Relaxed structures: Pd(111) on CaSnO3(001) (orthorhombic perovskite structure)

The metal film is strained to fit the substrate, and the learned potential PET-MAD placed it. DFT then relaxed the substrate's upper half and the film's two nearest planes, with the rest of the film rigid.

The substrate's slab alone (16 Ca, 48 O and 16 Sn atoms), relaxed in r2SCAN+rVV10:
80
Lattice="5.6703 7.8699 0 -5.6703 7.8699 0 0 0 29.7616" pbc="T T F"
O -0.964 3.852 5.5
O -0.965 7.945 5.5
O 4.706 7.945 5.5
O -0.964 11.722 5.5
O -3.133 5.899 5.723
O 2.537 5.899 5.723
Ca 0.145 5.899 5.983
Ca 0.145 13.769 5.983
Ca 0.12 1.964 6.239
Ca 0.12 9.834 6.239
Sn -2.663 4.014 6.45
Sn -2.663 11.884 6.45
Sn -2.663 7.784 6.45
Sn 3.007 7.784 6.45
O -3.16 9.834 6.548
O 2.511 9.834 6.548
O 1.186 4.285 7.424
O -4.485 7.514 7.425
O 1.186 7.514 7.425
O 1.186 12.154 7.424
O -1.792 4.288 8.237
O -1.792 7.513 8.238
O 3.878 7.513 8.238
O -1.792 12.158 8.237
O -0.253 1.965 8.521
O -0.253 9.835 8.521
Sn 0.017 3.926 9.112
Sn -5.653 7.876 9.113
Sn 0.017 7.875 9.113
Sn 0.017 11.796 9.112
Ca -3.151 5.899 9.153
Ca 2.519 5.899 9.153
Ca -2.563 9.836 9.19
Ca 3.108 9.836 9.19
O 0.235 5.901 9.661
O 0.235 13.771 9.661
O 1.697 3.507 10.229
O -3.973 8.297 10.229
O 1.697 8.297 10.229
O 1.697 11.377 10.229
O -1.137 3.491 10.815
O -1.137 8.311 10.815
O 4.533 8.311 10.815
O -1.138 11.361 10.815
O -2.594 5.901 11.375
O 3.076 5.901 11.375
Ca 0.279 1.966 11.85
Ca 0.279 9.836 11.85
Sn -2.813 3.925 11.928
Ca -0.311 5.901 11.891
Sn -2.813 7.877 11.928
Sn 2.857 7.877 11.928
Sn -2.813 11.795 11.928
Ca -0.311 13.771 11.891
O -3.088 9.836 12.524
O 2.583 9.836 12.524
O 1.049 4.291 12.804
O -4.621 7.511 12.804
O 1.049 7.511 12.804
O 1.049 12.161 12.804
O -1.643 4.288 13.614
O -1.643 7.515 13.615
O 4.027 7.515 13.615
O -1.643 12.158 13.614
O -0.322 1.966 14.498
O -0.322 9.836 14.498
Sn 0.178 4.016 14.591
Sn -5.492 7.786 14.591
Sn 0.178 7.786 14.591
Sn 0.178 11.886 14.591
Ca -2.71 9.836 14.803
Ca 2.961 9.836 14.803
Ca -2.685 5.901 15.055
Ca 2.985 5.901 15.055
O -0.292 5.901 15.319
O -0.292 13.771 15.319
O 1.878 3.855 15.54
O -3.793 7.948 15.54
O 1.878 7.947 15.54
O 1.878 11.725 15.54

The strained film alone (56 Pd atoms), relaxed in r2SCAN+rVV10:
56
Lattice="5.6703 7.8699 0 -5.6703 7.8699 0 0 0 29.7616" pbc="T T F"
Pd 0.254 0.458 17.743
Pd 0.658 3.268 17.743
Pd 3.089 4.393 17.743
Pd -1.367 4.955 17.743
Pd 1.063 6.079 17.743
Pd -3.392 6.641 17.743
Pd 3.494 7.203 17.743
Pd -0.962 7.765 17.743
Pd 1.468 8.89 17.743
Pd -2.987 9.452 17.743
Pd 3.899 10.014 17.743
Pd -0.557 10.576 17.743
Pd 1.873 11.7 17.743
Pd -0.152 13.387 17.743
Pd 1.034 1.762 20.039
Pd -0.991 3.449 20.039
Pd 1.44 4.573 20.039
Pd -3.016 5.135 20.039
Pd 3.87 5.697 20.039
Pd -0.586 6.259 20.039
Pd 1.844 7.384 20.039
Pd -2.611 7.946 20.039
Pd 4.275 8.508 20.039
Pd -0.181 9.07 20.039
Pd 2.25 10.194 20.039
Pd -2.206 10.756 20.039
Pd 0.224 11.881 20.039
Pd 0.63 14.691 20.039
Pd -0.594 1.953 22.31
Pd 1.836 3.077 22.31
Pd -2.619 3.639 22.31
Pd -0.189 4.763 22.31
Pd 2.241 5.888 22.31
Pd -2.214 6.45 22.31
Pd 4.671 7.012 22.31
Pd 0.216 7.574 22.31
Pd -4.239 8.136 22.31
Pd 2.646 8.698 22.31
Pd -1.809 9.261 22.31
Pd 0.621 10.385 22.31
Pd -1.404 12.071 22.31
Pd 1.026 13.195 22.31
Pd -0.054 0.454 24.557
Pd 0.351 3.264 24.557
Pd 2.781 4.389 24.557
Pd -1.674 4.951 24.557
Pd 0.756 6.075 24.557
Pd -3.699 6.637 24.557
Pd 3.186 7.199 24.557
Pd -1.269 7.762 24.557
Pd 1.161 8.886 24.557
Pd -3.294 9.448 24.557
Pd 3.591 10.01 24.557
Pd -0.864 10.572 24.557
Pd 1.566 11.696 24.557
Pd -0.459 13.383 24.557
